Relaxed structures from a DFT study of Al at the Σ9 (114)[1-10] symmetric tilt grain boundary in fcc Ir

They can include metastable forms and reference structures, such as a clean host or a free molecule. Learned potentials proposed many of the starting structures, and made any amorphous part.

A slab (AlIr199), relaxed in r2SCAN with the first 36 atoms held:
200
Lattice="10.8752 0 0 5.4376 11.5349 0 0 0 35.73" pbc="T T F"
Ir 2.04 4.224 15.573
Ir 4.759 4.224 15.573
Ir 7.477 4.224 15.573
Ir 10.196 4.224 15.573
Ir 6.118 8.422 16.151
Ir 8.837 8.422 16.151
Ir 11.555 8.422 16.151
Ir 14.274 8.422 16.151
Ir 2.04 1.862 16.715
Ir 4.759 1.862 16.715
Ir 7.477 1.862 16.715
Ir 10.196 1.862 16.715
Ir 4.759 6.303 17.214
Ir 7.477 6.303 17.214
Ir 10.196 6.303 17.214
Ir 12.915 6.303 17.214
Ir 4.759 9.906 17.844
Ir 7.477 9.906 17.844
Ir 10.196 9.906 17.844
Ir 12.915 9.906 17.844
Ir 3.399 4.138 17.882
Ir 6.118 4.138 17.882
Ir 8.837 4.138 17.882
Ir 11.555 4.138 17.882
Ir 0.68 0.536 18.513
Ir 3.399 0.536 18.513
Ir 6.118 0.536 18.513
Ir 8.837 0.536 18.513
Ir 6.118 7.629 19.012
Ir 8.837 7.629 19.012
Ir 11.555 7.629 19.012
Ir 14.274 7.629 19.012
Ir 2.04 2.655 19.575
Ir 4.759 2.655 19.575
Ir 7.477 2.655 19.575
Ir 10.196 2.655 19.575
Ir 3.4 1.843 6.5
Ir 6.119 1.842 6.5
Ir 8.838 1.843 6.5
Ir 11.557 1.843 6.5
Ir 7.479 11.047 7.016
Ir 10.198 11.047 7.016
Ir 12.917 11.047 7.016
Ir 15.636 11.047 7.016
Ir 2.041 4.011 7.609
Ir 4.76 4.011 7.609
Ir 7.479 4.011 7.609
Ir 10.197 4.011 7.609
Ir 6.119 8.862 7.998
Ir 8.838 8.862 7.998
Ir 11.557 8.862 7.998
Ir 14.275 8.862 7.998
Ir 2.04 1.548 8.663
Ir 4.759 1.548 8.663
Ir 7.478 1.548 8.663
Ir 10.197 1.548 8.663
Ir 3.401 6.06 8.781
Ir 6.12 6.06 8.781
Ir 8.839 6.06 8.781
Ir 11.558 6.06 8.781
Ir 7.479 10.556 9.518
Ir 10.198 10.556 9.518
Ir 12.916 10.556 9.518
Ir 15.635 10.556 9.518
Ir 3.4 3.507 9.86
Ir 6.119 3.507 9.86
Ir 8.837 3.507 9.86
Ir 11.556 3.507 9.86
Ir 4.758 7.959 10.163
Ir 7.477 7.958 10.163
Ir 10.196 7.958 10.163
Ir 12.915 7.958 10.163
Ir 0.681 0.902 10.875
Ir 3.4 0.902 10.875
Ir 6.119 0.902 10.875
Ir 8.838 0.902 10.875
Ir 4.759 5.462 11.095
Ir 7.477 5.462 11.095
Ir 10.196 5.462 11.095
Ir 12.915 5.462 11.095
Ir 6.119 9.915 11.723
Ir 8.837 9.915 11.723
Ir 11.556 9.915 11.724
Ir 14.275 9.915 11.723
Ir 2.04 2.855 12.11
Ir 4.759 2.855 12.109
Ir 7.478 2.855 12.109
Ir 10.197 2.855 12.11
Ir 6.119 7.391 12.469
Ir 8.837 7.391 12.469
Ir 11.556 7.391 12.469
Ir 14.275 7.391 12.469
Ir 2.041 0.29 13.168
Ir 4.759 0.29 13.168
Ir 7.478 0.29 13.168
Ir 10.197 0.29 13.168
Ir 3.399 4.801 13.34
Ir 6.118 4.801 13.34
Ir 8.837 4.801 13.339
Ir 11.556 4.801 13.34
Ir 4.759 9.324 14.005
Ir 7.478 9.324 14.005
Ir 10.197 9.323 14.005
Ir 12.916 9.324 14.005
Ir 3.399 2.228 14.402
Ir 6.118 2.228 14.401
Ir 8.837 2.228 14.402
Ir 11.556 2.228 14.402
Ir 4.759 6.699 14.642
Ir 7.478 6.699 14.642
Ir 10.196 6.699 14.641
Ir 12.915 6.699 14.642
Ir 6.117 11.207 15.568
Ir 8.836 11.207 15.567
Ir 11.555 11.208 15.569
Ir 14.274 11.207 15.566
Ir 4.757 5.437 20.158
Ir 7.477 5.438 20.159
Ir 10.197 5.439 20.162
Ir 12.913 5.44 20.163
Ir 6.118 9.986 20.153
Ir 8.837 9.988 20.152
Ir 11.555 9.986 20.153
Ir 14.274 9.988 20.152
Ir 0.68 0.93 21.083
Ir 3.399 0.929 21.084
Ir 6.118 0.93 21.084
Ir 8.837 0.929 21.084
Ir 4.757 7.997 21.332
Ir 7.48 7.997 21.332
Ir 10.199 7.994 21.326
Ir 12.913 7.993 21.325
Ir 3.4 3.552 21.72
Ir 6.119 3.557 21.722
Ir 8.837 3.552 21.72
Ir 11.556 3.557 21.725
Ir 7.476 10.572 22.389
Ir 10.197 10.567 22.388
Ir 12.914 10.567 22.388
Ir 15.635 10.572 22.389
Ir 3.396 6.051 22.554
Ir 6.119 6.055 22.562
Ir 8.841 6.051 22.555
Ir 11.556 6.06 22.566
Ir 2.037 1.622 23.252
Ir 4.758 1.622 23.257
Ir 7.478 1.622 23.256
Ir 10.2 1.622 23.252
Ir 6.119 8.623 23.619
Ir 8.828 8.614 23.598
Ir 11.556 8.628 23.626
Ir 14.284 8.614 23.598
Ir 2.047 4.143 24.006
Ir 10.189 4.143 24.007
Ir 4.758 4.151 23.999
Ir 7.478 4.151 24
Ir 6.118 11.233 24.644
Ir 8.838 11.226 24.631
Ir 11.555 11.228 24.642
Ir 14.273 11.226 24.63
Ir 4.756 6.675 24.852
Ir 7.482 6.675 24.852
Ir 10.202 6.673 24.855
Ir 12.911 6.672 24.855
Ir 3.401 2.191 25.563
Ir 6.118 2.198 25.561
Ir 8.836 2.193 25.562
Ir 11.556 2.208 25.564
Ir 4.748 9.274 25.857
Ir 7.489 9.273 25.857
Ir 10.212 9.279 25.89
Ir 12.901 9.278 25.89
Ir 3.399 4.789 26.213
Ir 6.119 4.796 26.204
Ir 8.839 4.79 26.213
Ir 11.557 4.764 26.206
Ir 2.06 0.286 26.943
Ir 4.762 0.315 26.918
Ir 7.479 0.316 26.917
Ir 10.181 0.286 26.943
Ir 6.119 7.319 27.061
Ir 8.85 7.325 27.059
Ir 11.556 7.314 27.071
Ir 14.262 7.325 27.059
Ir 2.045 3.087 27.723
Ir 4.763 3.116 27.735
Ir 7.475 3.116 27.735
Ir 10.193 3.088 27.723
Ir 6.12 9.786 28.118
Ir 8.802 9.766 28.131
Ir 14.311 9.766 28.13
Al 11.557 9.82 28.197
Ir 3.398 5.3 28.719
Ir 6.12 5.281 28.706
Ir 8.843 5.298 28.718
Ir 11.558 5.29 28.709
Ir 4.761 7.625 29.227
Ir 7.477 7.628 29.226
Ir 10.201 7.601 29.231
Ir 12.913 7.601 29.23

A slab (AlIr199), relaxed in r2SCAN with the first 36 atoms held:
200
Lattice="10.8752 0 0 5.4376 11.5349 0 0 0 35.73" pbc="T T F"
Ir 2.04 4.224 15.573
Ir 4.759 4.224 15.573
Ir 7.477 4.224 15.573
Ir 10.196 4.224 15.573
Ir 6.118 8.422 16.151
Ir 8.837 8.422 16.151
Ir 11.555 8.422 16.151
Ir 14.274 8.422 16.151
Ir 2.04 1.862 16.715
Ir 4.759 1.862 16.715
Ir 7.477 1.862 16.715
Ir 10.196 1.862 16.715
Ir 4.759 6.303 17.214
Ir 7.477 6.303 17.214
Ir 10.196 6.303 17.214
Ir 12.915 6.303 17.214
Ir 4.759 9.906 17.844
Ir 7.477 9.906 17.844
Ir 10.196 9.906 17.844
Ir 12.915 9.906 17.844
Ir 3.399 4.138 17.882
Ir 6.118 4.138 17.882
Ir 8.837 4.138 17.882
Ir 11.555 4.138 17.882
Ir 0.68 0.536 18.513
Ir 3.399 0.536 18.513
Ir 6.118 0.536 18.513
Ir 8.837 0.536 18.513
Ir 6.118 7.629 19.012
Ir 8.837 7.629 19.012
Ir 11.555 7.629 19.012
Ir 14.274 7.629 19.012
Ir 2.04 2.655 19.575
Ir 4.759 2.655 19.575
Ir 7.477 2.655 19.575
Ir 10.196 2.655 19.575
Ir 3.401 1.843 6.501
Ir 6.12 1.843 6.501
Ir 8.838 1.843 6.501
Ir 11.557 1.843 6.501
Ir 7.48 11.048 7.017
Ir 10.198 11.048 7.017
Ir 12.917 11.048 7.017
Ir 15.636 11.048 7.017
Ir 2.041 4.011 7.609
Ir 4.76 4.011 7.609
Ir 7.479 4.011 7.609
Ir 10.198 4.011 7.609
Ir 6.119 8.863 7.998
Ir 8.838 8.863 7.998
Ir 11.557 8.863 7.998
Ir 14.276 8.863 7.998
Ir 2.041 1.548 8.664
Ir 4.759 1.548 8.664
Ir 7.478 1.548 8.664
Ir 10.197 1.548 8.664
Ir 3.401 6.06 8.781
Ir 6.12 6.06 8.781
Ir 8.839 6.06 8.781
Ir 11.558 6.06 8.781
Ir 7.479 10.556 9.518
Ir 10.198 10.556 9.518
Ir 12.917 10.556 9.518
Ir 15.635 10.556 9.518
Ir 3.4 3.508 9.86
Ir 6.119 3.508 9.86
Ir 8.838 3.508 9.86
Ir 11.556 3.508 9.86
Ir 4.759 7.959 10.163
Ir 7.478 7.959 10.163
Ir 10.196 7.959 10.164
Ir 12.915 7.959 10.164
Ir 0.681 0.903 10.875
Ir 3.4 0.903 10.875
Ir 6.119 0.903 10.875
Ir 8.838 0.903 10.875
Ir 4.759 5.463 11.095
Ir 7.478 5.463 11.095
Ir 10.197 5.463 11.095
Ir 12.915 5.462 11.095
Ir 6.119 9.915 11.724
Ir 8.838 9.915 11.724
Ir 11.556 9.915 11.724
Ir 14.275 9.915 11.724
Ir 2.041 2.856 12.11
Ir 4.759 2.856 12.109
Ir 7.478 2.856 12.109
Ir 10.197 2.856 12.11
Ir 6.119 7.391 12.469
Ir 8.837 7.391 12.469
Ir 11.556 7.391 12.469
Ir 14.275 7.391 12.469
Ir 2.041 0.29 13.169
Ir 4.759 0.29 13.168
Ir 7.478 0.29 13.168
Ir 10.197 0.29 13.168
Ir 3.399 4.801 13.34
Ir 6.118 4.801 13.34
Ir 8.837 4.801 13.34
Ir 11.556 4.801 13.34
Ir 4.759 9.324 14.005
Ir 7.478 9.324 14.005
Ir 10.197 9.324 14.005
Ir 12.916 9.324 14.005
Ir 3.4 2.228 14.402
Ir 6.118 2.228 14.401
Ir 8.837 2.228 14.401
Ir 11.556 2.228 14.402
Ir 4.759 6.699 14.642
Ir 7.478 6.699 14.642
Ir 10.197 6.699 14.642
Ir 12.915 6.699 14.642
Ir 6.117 11.208 15.567
Ir 8.836 11.207 15.568
Ir 11.555 11.209 15.566
Ir 14.274 11.206 15.568
Ir 4.758 5.434 20.158
Ir 7.476 5.434 20.159
Ir 10.195 5.44 20.155
Ir 12.914 5.44 20.156
Ir 6.117 9.985 20.153
Ir 8.835 9.987 20.153
Ir 11.555 9.986 20.153
Ir 14.274 9.987 20.152
Ir 0.68 0.927 21.086
Ir 3.396 0.929 21.084
Ir 6.118 0.927 21.083
Ir 8.84 0.929 21.084
Ir 4.76 7.991 21.325
Ir 7.476 7.991 21.324
Ir 10.195 7.992 21.326
Ir 12.916 7.992 21.326
Ir 3.397 3.548 21.733
Ir 6.118 3.548 21.726
Ir 8.839 3.548 21.732
Ir 11.556 3.556 21.719
Ir 7.476 10.565 22.385
Ir 10.197 10.565 22.384
Ir 12.914 10.565 22.383
Ir 15.634 10.565 22.385
Ir 3.401 6.054 22.554
Ir 6.118 6.054 22.56
Ir 8.836 6.054 22.554
Ir 11.556 6.056 22.554
Ir 2.04 1.615 23.258
Ir 4.756 1.62 23.256
Ir 7.481 1.62 23.257
Ir 10.197 1.615 23.258
Ir 6.118 8.622 23.617
Ir 8.836 8.619 23.615
Ir 11.556 8.622 23.619
Ir 14.276 8.62 23.615
Ir 2.046 4.135 23.989
Ir 4.761 4.147 24.006
Ir 7.474 4.147 24.005
Ir 10.19 4.135 23.989
Ir 6.118 11.226 24.635
Ir 8.835 11.219 24.631
Ir 11.555 11.231 24.631
Ir 14.276 11.219 24.63
Ir 10.204 6.662 24.849
Ir 12.908 6.663 24.849
Ir 4.757 6.668 24.85
Ir 7.48 6.669 24.851
Ir 3.393 2.184 25.562
Ir 6.118 2.191 25.564
Ir 8.843 2.183 25.562
Ir 11.556 2.2 25.593
Ir 4.758 9.262 25.868
Ir 7.479 9.263 25.868
Ir 10.193 9.292 25.864
Ir 12.919 9.292 25.864
Ir 3.398 4.789 26.217
Ir 6.119 4.787 26.207
Ir 8.84 4.789 26.218
Ir 11.556 4.81 26.209
Ir 2.039 0.275 26.945
Ir 4.758 0.299 26.939
Ir 7.481 0.299 26.939
Ir 10.2 0.274 26.945
Ir 11.556 7.301 27.045
Ir 6.118 7.311 27.064
Ir 8.839 7.295 27.06
Ir 14.273 7.295 27.061
Ir 2.05 3.108 27.718
Ir 4.753 3.088 27.726
Ir 7.485 3.089 27.726
Ir 10.188 3.107 27.718
Ir 11.556 9.744 28.117
Ir 6.119 9.778 28.115
Ir 8.841 9.755 28.126
Ir 14.273 9.756 28.126
Ir 3.466 5.273 28.727
Ir 6.119 5.275 28.726
Ir 8.774 5.274 28.726
Al 11.557 5.243 28.789
Ir 4.75 7.607 29.229
Ir 7.487 7.606 29.229
Ir 10.202 7.599 29.209
Ir 12.91 7.596 29.209

A slab (AlIr199), relaxed in r2SCAN with the first 36 atoms held:
200
Lattice="10.8752 0 0 5.4376 11.5349 0 0 0 35.73" pbc="T T F"
Ir 2.04 4.224 15.573
Ir 4.759 4.224 15.573
Ir 7.477 4.224 15.573
Ir 10.196 4.224 15.573
Ir 6.118 8.422 16.151
Ir 8.837 8.422 16.151
Ir 11.555 8.422 16.151
Ir 14.274 8.422 16.151
Ir 2.04 1.862 16.715
Ir 4.759 1.862 16.715
Ir 7.477 1.862 16.715
Ir 10.196 1.862 16.715
Ir 4.759 6.303 17.214
Ir 7.477 6.303 17.214
Ir 10.196 6.303 17.214
Ir 12.915 6.303 17.214
Ir 4.759 9.906 17.844
Ir 7.477 9.906 17.844
Ir 10.196 9.906 17.844
Ir 12.915 9.906 17.844
Ir 3.399 4.138 17.882
Ir 6.118 4.138 17.882
Ir 8.837 4.138 17.882
Ir 11.555 4.138 17.882
Ir 0.68 0.536 18.513
Ir 3.399 0.536 18.513
Ir 6.118 0.536 18.513
Ir 8.837 0.536 18.513
Ir 6.118 7.629 19.012
Ir 8.837 7.629 19.012
Ir 11.555 7.629 19.012
Ir 14.274 7.629 19.012
Ir 2.04 2.655 19.575
Ir 4.759 2.655 19.575
Ir 7.477 2.655 19.575
Ir 10.196 2.655 19.575
Ir 3.458 1.824 6.485
Ir 6.118 1.85 6.507
Ir 8.78 1.825 6.485
Al 11.556 1.959 6.472
Ir 7.474 11.02 7.024
Ir 10.181 11.04 7.016
Ir 12.932 11.04 7.016
Ir 15.64 11.021 7.025
Ir 2.043 4.035 7.619
Ir 4.74 4.005 7.606
Ir 7.497 4.004 7.607
Ir 10.194 4.035 7.619
Ir 11.556 8.845 8.01
Ir 6.119 8.852 8
Ir 8.834 8.885 7.99
Ir 14.278 8.886 7.991
Ir 2.014 1.546 8.649
Ir 10.221 1.547 8.649
Ir 4.734 1.545 8.669
Ir 7.501 1.545 8.669
Ir 3.405 6.065 8.784
Ir 6.119 6.06 8.779
Ir 8.833 6.065 8.784
Ir 11.557 6.067 8.768
Ir 7.475 10.558 9.532
Ir 10.197 10.556 9.52
Ir 12.915 10.556 9.52
Ir 15.638 10.558 9.532
Ir 6.118 3.505 9.847
Ir 11.556 3.507 9.842
Ir 3.393 3.497 9.858
Ir 8.842 3.498 9.858
Ir 7.476 7.95 10.163
Ir 4.759 7.95 10.163
Ir 10.194 7.961 10.165
Ir 12.917 7.961 10.165
Ir 0.68 0.913 10.87
Ir 3.41 0.897 10.891
Ir 6.118 0.901 10.867
Ir 8.827 0.896 10.891
Ir 4.758 5.457 11.093
Ir 7.477 5.457 11.092
Ir 10.197 5.464 11.096
Ir 12.913 5.464 11.096
Ir 6.118 9.92 11.728
Ir 8.834 9.91 11.725
Ir 11.555 9.913 11.724
Ir 14.277 9.909 11.725
Ir 2.042 2.856 12.11
Ir 4.761 2.86 12.106
Ir 7.475 2.859 12.106
Ir 10.195 2.856 12.109
Ir 6.118 7.394 12.468
Ir 8.838 7.388 12.469
Ir 11.556 7.391 12.473
Ir 14.274 7.388 12.469
Ir 2.036 0.29 13.168
Ir 4.751 0.292 13.155
Ir 7.486 0.292 13.155
Ir 10.2 0.291 13.167
Ir 3.399 4.801 13.339
Ir 6.118 4.801 13.339
Ir 8.836 4.801 13.338
Ir 11.555 4.798 13.34
Ir 4.758 9.324 14.006
Ir 7.478 9.324 14.006
Ir 10.197 9.325 14.006
Ir 12.915 9.325 14.006
Ir 3.399 2.228 14.403
Ir 6.118 2.227 14.397
Ir 8.837 2.228 14.403
Ir 11.555 2.226 14.404
Ir 4.759 6.698 14.643
Ir 7.476 6.698 14.643
Ir 10.196 6.699 14.642
Ir 12.914 6.699 14.642
Ir 11.555 11.226 15.533
Ir 6.117 11.211 15.573
Ir 8.839 11.202 15.581
Ir 14.27 11.201 15.581
Ir 4.757 5.44 20.159
Ir 7.477 5.44 20.159
Ir 10.195 5.44 20.161
Ir 12.914 5.439 20.16
Ir 6.117 9.987 20.154
Ir 8.836 9.987 20.154
Ir 11.555 9.986 20.153
Ir 14.274 9.987 20.154
Ir 0.68 0.93 21.085
Ir 3.399 0.93 21.085
Ir 6.118 0.93 21.085
Ir 8.837 0.93 21.085
Ir 4.758 7.993 21.326
Ir 7.477 7.993 21.326
Ir 10.196 7.993 21.326
Ir 12.915 7.993 21.326
Ir 3.4 3.555 21.722
Ir 6.118 3.555 21.721
Ir 8.837 3.555 21.722
Ir 11.556 3.555 21.721
Ir 7.478 10.567 22.386
Ir 10.196 10.567 22.387
Ir 12.915 10.567 22.387
Ir 15.633 10.567 22.386
Ir 3.4 6.055 22.559
Ir 6.119 6.056 22.559
Ir 8.837 6.055 22.559
Ir 11.556 6.056 22.559
Ir 2.04 1.622 23.258
Ir 4.759 1.622 23.257
Ir 7.478 1.622 23.257
Ir 10.197 1.622 23.258
Ir 6.118 8.622 23.618
Ir 8.837 8.622 23.618
Ir 11.556 8.622 23.618
Ir 14.275 8.622 23.618
Ir 2.04 4.146 24.004
Ir 4.759 4.146 24.004
Ir 7.478 4.146 24.004
Ir 10.196 4.146 24.004
Ir 6.118 11.228 24.631
Ir 8.836 11.228 24.632
Ir 11.555 11.228 24.632
Ir 14.274 11.228 24.632
Ir 4.759 6.669 24.852
Ir 7.478 6.669 24.852
Ir 10.197 6.669 24.852
Ir 12.916 6.669 24.852
Ir 3.399 2.19 25.563
Ir 6.118 2.19 25.563
Ir 8.837 2.19 25.564
Ir 11.555 2.19 25.563
Ir 4.759 9.274 25.867
Ir 7.478 9.274 25.867
Ir 10.197 9.274 25.868
Ir 12.916 9.274 25.868
Ir 3.4 4.787 26.209
Ir 6.119 4.787 26.209
Ir 8.838 4.787 26.209
Ir 11.557 4.787 26.209
Ir 2.042 0.291 26.946
Ir 4.76 0.291 26.946
Ir 7.479 0.291 26.946
Ir 10.198 0.291 26.946
Ir 6.118 7.314 27.064
Ir 8.837 7.314 27.064
Ir 11.556 7.314 27.064
Ir 14.275 7.314 27.064
Ir 2.041 3.094 27.729
Ir 4.76 3.094 27.729
Ir 7.478 3.094 27.729
Ir 10.197 3.094 27.729
Ir 6.119 9.777 28.118
Ir 8.838 9.777 28.119
Ir 11.557 9.777 28.118
Ir 14.276 9.777 28.119
Ir 3.401 5.279 28.711
Ir 6.12 5.279 28.711
Ir 8.839 5.279 28.711
Ir 11.558 5.279 28.711
Ir 4.76 7.609 29.227
Ir 7.479 7.609 29.227
Ir 10.197 7.609 29.227
Ir 12.916 7.609 29.227

A slab (AlIr199), relaxed in r2SCAN with the first 36 atoms held:
200
Lattice="10.8752 0 0 5.4376 11.5349 0 0 0 35.73" pbc="T T F"
Ir 2.04 4.224 15.573
Ir 4.759 4.224 15.573
Ir 7.477 4.224 15.573
Ir 10.196 4.224 15.573
Ir 6.118 8.422 16.151
Ir 8.837 8.422 16.151
Ir 11.555 8.422 16.151
Ir 14.274 8.422 16.151
Ir 2.04 1.862 16.715
Ir 4.759 1.862 16.715
Ir 7.477 1.862 16.715
Ir 10.196 1.862 16.715
Ir 4.759 6.303 17.214
Ir 7.477 6.303 17.214
Ir 10.196 6.303 17.214
Ir 12.915 6.303 17.214
Ir 4.759 9.906 17.844
Ir 7.477 9.906 17.844
Ir 10.196 9.906 17.844
Ir 12.915 9.906 17.844
Ir 3.399 4.138 17.882
Ir 6.118 4.138 17.882
Ir 8.837 4.138 17.882
Ir 11.555 4.138 17.882
Ir 0.68 0.536 18.513
Ir 3.399 0.536 18.513
Ir 6.118 0.536 18.513
Ir 8.837 0.536 18.513
Ir 6.118 7.629 19.012
Ir 8.837 7.629 19.012
Ir 11.555 7.629 19.012
Ir 14.274 7.629 19.012
Ir 2.04 2.655 19.575
Ir 4.759 2.655 19.575
Ir 7.477 2.655 19.575
Ir 10.196 2.655 19.575
Ir 3.401 1.843 6.501
Ir 6.12 1.844 6.501
Ir 8.838 1.844 6.501
Ir 11.557 1.844 6.501
Ir 7.48 11.048 7.017
Ir 10.199 11.048 7.017
Ir 12.918 11.048 7.017
Ir 15.636 11.048 7.017
Ir 2.041 4.012 7.609
Ir 4.76 4.012 7.609
Ir 7.479 4.012 7.609
Ir 10.198 4.012 7.609
Ir 6.119 8.863 7.998
Ir 8.838 8.864 7.998
Ir 11.557 8.863 7.998
Ir 14.276 8.863 7.998
Ir 2.041 1.549 8.664
Ir 4.759 1.549 8.664
Ir 7.478 1.549 8.664
Ir 10.197 1.549 8.664
Ir 3.401 6.061 8.781
Ir 6.12 6.061 8.781
Ir 8.839 6.061 8.781
Ir 11.558 6.061 8.781
Ir 7.479 10.557 9.518
Ir 10.198 10.557 9.518
Ir 12.917 10.557 9.518
Ir 15.635 10.557 9.518
Ir 3.4 3.508 9.86
Ir 6.119 3.508 9.86
Ir 8.838 3.508 9.86
Ir 11.556 3.508 9.86
Ir 4.759 7.959 10.164
Ir 7.477 7.959 10.164
Ir 10.196 7.959 10.164
Ir 12.915 7.959 10.164
Ir 0.681 0.903 10.875
Ir 3.4 0.903 10.875
Ir 6.119 0.903 10.875
Ir 8.838 0.903 10.875
Ir 4.759 5.463 11.095
Ir 7.478 5.463 11.095
Ir 10.196 5.463 11.095
Ir 12.915 5.463 11.095
Ir 6.119 9.916 11.724
Ir 8.838 9.916 11.724
Ir 11.556 9.916 11.724
Ir 14.275 9.916 11.724
Ir 2.041 2.856 12.109
Ir 4.759 2.856 12.109
Ir 7.478 2.856 12.109
Ir 10.197 2.856 12.109
Ir 6.119 7.391 12.469
Ir 8.837 7.391 12.469
Ir 11.556 7.391 12.469
Ir 14.275 7.391 12.469
Ir 2.041 0.29 13.168
Ir 4.76 0.29 13.168
Ir 7.478 0.29 13.168
Ir 10.197 0.29 13.168
Ir 3.399 4.801 13.34
Ir 6.118 4.801 13.34
Ir 8.837 4.801 13.34
Ir 11.556 4.801 13.34
Ir 4.759 9.324 14.006
Ir 7.478 9.324 14.006
Ir 10.197 9.324 14.005
Ir 12.916 9.324 14.006
Ir 3.4 2.228 14.402
Ir 6.118 2.228 14.401
Ir 8.837 2.228 14.402
Ir 11.556 2.228 14.402
Ir 4.759 6.7 14.642
Ir 7.478 6.699 14.642
Ir 10.196 6.699 14.642
Ir 12.915 6.699 14.642
Ir 6.117 11.209 15.567
Ir 8.836 11.207 15.566
Ir 11.555 11.209 15.567
Ir 14.273 11.207 15.566
Ir 10.195 5.441 20.149
Ir 4.755 5.444 20.184
Ir 7.48 5.444 20.185
Ir 12.915 5.441 20.15
Ir 6.118 9.987 20.151
Ir 8.837 9.987 20.153
Ir 11.555 9.986 20.154
Ir 14.273 9.987 20.153
Ir 0.68 0.931 21.084
Ir 3.4 0.929 21.082
Ir 6.118 0.928 21.083
Ir 8.836 0.929 21.082
Ir 4.76 7.998 21.325
Ir 7.477 7.998 21.326
Ir 10.198 7.991 21.329
Ir 12.913 7.991 21.329
Ir 3.397 3.553 21.719
Ir 6.118 3.553 21.722
Ir 8.839 3.552 21.719
Ir 11.556 3.556 21.727
Ir 7.477 10.564 22.383
Ir 10.198 10.563 22.388
Ir 12.913 10.563 22.388
Ir 15.634 10.564 22.383
Ir 3.4 6.055 22.553
Ir 6.119 6.053 22.555
Ir 8.838 6.055 22.553
Ir 11.556 6.054 22.571
Ir 2.046 1.617 23.255
Ir 4.762 1.624 23.253
Ir 7.475 1.624 23.253
Ir 10.191 1.617 23.255
Ir 6.118 8.621 23.617
Ir 8.84 8.62 23.619
Ir 11.556 8.617 23.629
Ir 14.272 8.619 23.619
Ir 2.036 4.149 24.009
Ir 4.756 4.148 24.001
Ir 7.481 4.148 24.002
Ir 10.2 4.15 24.009
Ir 6.118 11.245 24.629
Ir 8.828 11.24 24.618
Ir 11.556 11.225 24.638
Ir 14.283 11.24 24.618
Ir 4.762 6.665 24.844
Ir 7.476 6.665 24.845
Ir 10.201 6.676 24.881
Ir 12.912 6.676 24.881
Ir 3.399 2.195 25.556
Ir 6.118 2.183 25.567
Ir 8.836 2.196 25.556
Ir 11.555 2.18 25.565
Ir 4.764 9.277 25.85
Ir 7.473 9.277 25.851
Ir 10.195 9.285 25.873
Ir 12.917 9.285 25.873
Ir 3.4 4.794 26.207
Ir 6.119 4.782 26.206
Ir 8.838 4.794 26.207
Ir 11.557 4.769 26.226
Ir 2.046 0.287 26.943
Ir 4.762 0.286 26.935
Ir 7.477 0.286 26.936
Ir 10.194 0.286 26.943
Ir 6.118 7.311 27.071
Ir 8.806 7.332 27.057
Al 11.556 7.276 27.061
Ir 14.305 7.332 27.057
Ir 2.043 3.075 27.726
Ir 4.76 3.09 27.726
Ir 7.478 3.09 27.726
Ir 10.195 3.075 27.727
Ir 11.557 9.713 28.113
Ir 6.119 9.784 28.11
Ir 8.842 9.78 28.099
Ir 14.271 9.78 28.099
Ir 3.391 5.268 28.697
Ir 6.119 5.265 28.713
Ir 8.847 5.269 28.697
Ir 11.556 5.284 28.706
Ir 4.75 7.586 29.224
Ir 7.487 7.587 29.224
Ir 10.207 7.589 29.156
Ir 12.905 7.589 29.156
